Relaxed structures: SrPbWO6

In SrPbWO6, every Sr atom was replaced by Ca or Ba. Each began in the structure of SrPbWO6, and the atoms and the lattice relaxed within its symmetry.

SrPbWO6 (P312), relaxed in r2SCAN+rVV10:
{"group": "P312", "cell": {"a": 5.481, "c": 5.162}, "sites": [["O", "6l", 0.3947, 0.0318, 0.7148], ["Pb", "1d", "1/3", "2/3", 0.5], ["Sr", "1a", 0, 0, 0], ["W", "1f", "2/3", "1/3", 0.5]]}

CaPbWO6 (P312), relaxed in PBEsol:
{"group": "P312", "cell": {"a": 5.426, "c": 4.909}, "sites": [["Ca", "1a", 0, 0, 0], ["O", "6l", 0.3826, 0.0336, 0.7246], ["Pb", "1d", "1/3", "2/3", 0.5], ["W", "1f", "2/3", "1/3", 0.5]]}

CaPbWO6 (P312), relaxed in r2SCAN+rVV10:
{"group": "P312", "cell": {"a": 5.424, "c": 4.858}, "sites": [["Ca", "1a", 0, 0, 0], ["O", "6l", 0.3828, 0.0324, 0.7255], ["Pb", "1d", "1/3", "2/3", 0.5], ["W", "1f", "2/3", "1/3", 0.5]]}

BaPbWO6 (P312), relaxed in PBEsol:
{"group": "P312", "cell": {"a": 5.534, "c": 5.535}, "sites": [["Ba", "1a", 0, 0, 0], ["O", "6l", 0.4054, 0.0327, 0.704], ["Pb", "1d", "1/3", "2/3", 0.5], ["W", "1f", "2/3", "1/3", 0.5]]}

BaPbWO6 (P312), relaxed in r2SCAN+rVV10:
{"group": "P312", "cell": {"a": 5.529, "c": 5.514}, "sites": [["Ba", "1a", 0, 0, 0], ["O", "6l", 0.4074, 0.0314, 0.7043], ["Pb", "1d", "1/3", "2/3", 0.5], ["W", "1f", "2/3", "1/3", 0.5]]}

CaPbWO6 (P312), held on the lattice of SrPbWO6, relaxed in r2SCAN:
{"group": "P312", "cell": {"a": 5.49, "c": 5.23}, "sites": [["Ca", "1a", 0, 0, 0], ["O", "6l", 0.386, 0.034, 0.7114], ["Pb", "1d", "1/3", "2/3", 0.5], ["W", "1f", "2/3", "1/3", 0.5]]}

CaPbWO6 (P312), held on the lattice of SrPbWO6, relaxed in PBEsol:
{"group": "P312", "cell": {"a": 5.484, "c": 5.207}, "sites": [["Ca", "1a", 0, 0, 0], ["O", "6l", 0.3852, 0.035, 0.7133], ["Pb", "1d", "1/3", "2/3", 0.5], ["W", "1f", "2/3", "1/3", 0.5]]}

CaPbWO6 (P312), held on the lattice of SrPbWO6, relaxed in r2SCAN+rVV10:
{"group": "P312", "cell": {"a": 5.481, "c": 5.162}, "sites": [["Ca", "1a", 0, 0, 0], ["O", "6l", 0.3852, 0.0338, 0.7139], ["Pb", "1d", "1/3", "2/3", 0.5], ["W", "1f", "2/3", "1/3", 0.5]]}
